Relaxed point defects in BeCd3S4 (P-43m)

Each is one defect in a periodic cell, named by the atoms that it adds and removes. Nearby atoms may have rearranged, and its site needn't be the most stable one. Unless it was free, the lattice is the bulk crystal's, which may come from another functional.

Be in place of one S atom (Be7Cd18S23, charge +3, atomic moments summing to 0.4 μB), relaxed in r2SCAN+rVV10:
48
Lattice="-5.5922 -5.5922 5.5922 -5.5922 5.5922 5.5922 -5.5922 0 -11.1845" pbc="T T T"
Cd -8.371 -0.031 -8.046
S -6.672 1.335 -6.891
S -9.882 -1.412 -6.626
Be -5.5 0.083 -5.624
Be -11.082 -0.016 -5.516
Cd -8.241 2.803 -5.517
Cd -8.341 -2.851 -5.192
S -4.311 1.361 -4.405
S -6.695 -1.126 -4.304
S -9.885 1.302 -4.329
S -12.234 -1.271 -4.236
Cd -2.771 -0.006 -3.067
Cd -10.802 -2.828 -2.814
Cd -8.295 0.086 -2.756
Cd -13.808 0.007 -2.709
Cd -11.101 2.766 -2.696
S -9.874 4.5 -1.361
S -15.435 -1.252 -1.206
S -9.865 -1.124 -1.198
S -6.701 1.29 -1.211
S -4.111 -1.151 -1.138
S -12.441 1.344 -1.101
Cd -8.353 2.858 -0.115
Cd -8.303 -2.679 0.004
Be -5.552 0.036 0.023
Be -2.757 0.01 0.038
Be -11.133 0.082 0.041
S -1.342 -1.192 1.179
S -4.107 1.167 1.239
S -9.849 1.33 1.217
S -6.714 4.301 1.187
S -6.702 -1.201 1.277
S -12.41 -1.105 1.285
Cd -8.322 0.052 2.736
Cd -5.47 -2.751 2.797
Cd -11.141 -2.717 2.795
Cd -13.866 0.249 2.822
Cd -11.095 2.839 2.772
Cd -5.525 2.81 2.807
S -9.872 -1.153 4.323
S -6.668 1.169 4.32
S -6.926 -4.438 4.424
S -12.269 1.369 4.428
Be -5.818 5.236 5.258
Be -11.094 0.024 5.606
Cd -8.341 2.509 5.581
Cd -8.338 -2.533 5.673
S -9.89 1.161 6.965

Be in place of one S atom (Be7Cd18S23, charge -3, atomic moments summing to 0.5 μB), relaxed in r2SCAN+rVV10:
48
Lattice="-5.5922 -5.5922 5.5922 -5.5922 5.5922 5.5922 -5.5922 0 -11.1845" pbc="T T T"
Cd -8.222 0.113 -8.424
S -6.711 1.348 -6.869
Be -5.61 0.036 -5.606
Cd -8.286 2.822 -5.584
Cd -8.695 -2.714 -5.399
Be -10.022 -4.421 -4.64
S -6.845 -1.153 -4.375
S -9.95 1.308 -4.371
S -4.36 1.287 -4.374
S -12.326 -1.199 -4.3
Cd -10.532 -2.895 -2.948
Cd -5.786 -2.839 -2.825
Cd -8.447 -0.002 -2.813
Cd -2.848 0.024 -2.82
Cd -13.885 -0.004 -2.705
Cd -11.211 2.794 -2.743
S -4.429 -1.287 -1.299
S -6.829 1.236 -1.249
S -9.937 -1.148 -1.133
S -12.428 1.304 -1.14
S -9.974 4.303 -1.138
Cd -8.348 -2.818 -0.07
Be -5.586 -0.027 -0.033
Cd -8.403 2.76 0.014
Be -11.231 0.034 0.059
S -4.291 1.203 1.133
S -6.791 -1.274 1.253
S -12.463 -1.161 1.339
S -9.957 1.246 1.317
S -6.844 4.307 1.264
Cd -14.393 0.24 2.692
Cd -5.564 2.668 2.724
Cd -11.199 -2.744 2.789
Cd -8.395 -0.055 2.793
Cd -5.52 -2.796 2.936
S -4.37 -0.978 4.227
S -4.338 4.204 4.249
S -6.844 -4.441 4.323
S -6.924 1.28 4.344
S -9.901 -1.28 4.416
S -12.425 1.118 4.378
Be -5.558 5.392 5.526
Cd -8.225 -2.781 5.641
Be -11.183 -0.028 5.638
Be -5.628 0.069 5.571
Cd -8.525 2.763 5.628
S -6.88 4.248 6.784
S -9.97 1.178 6.929
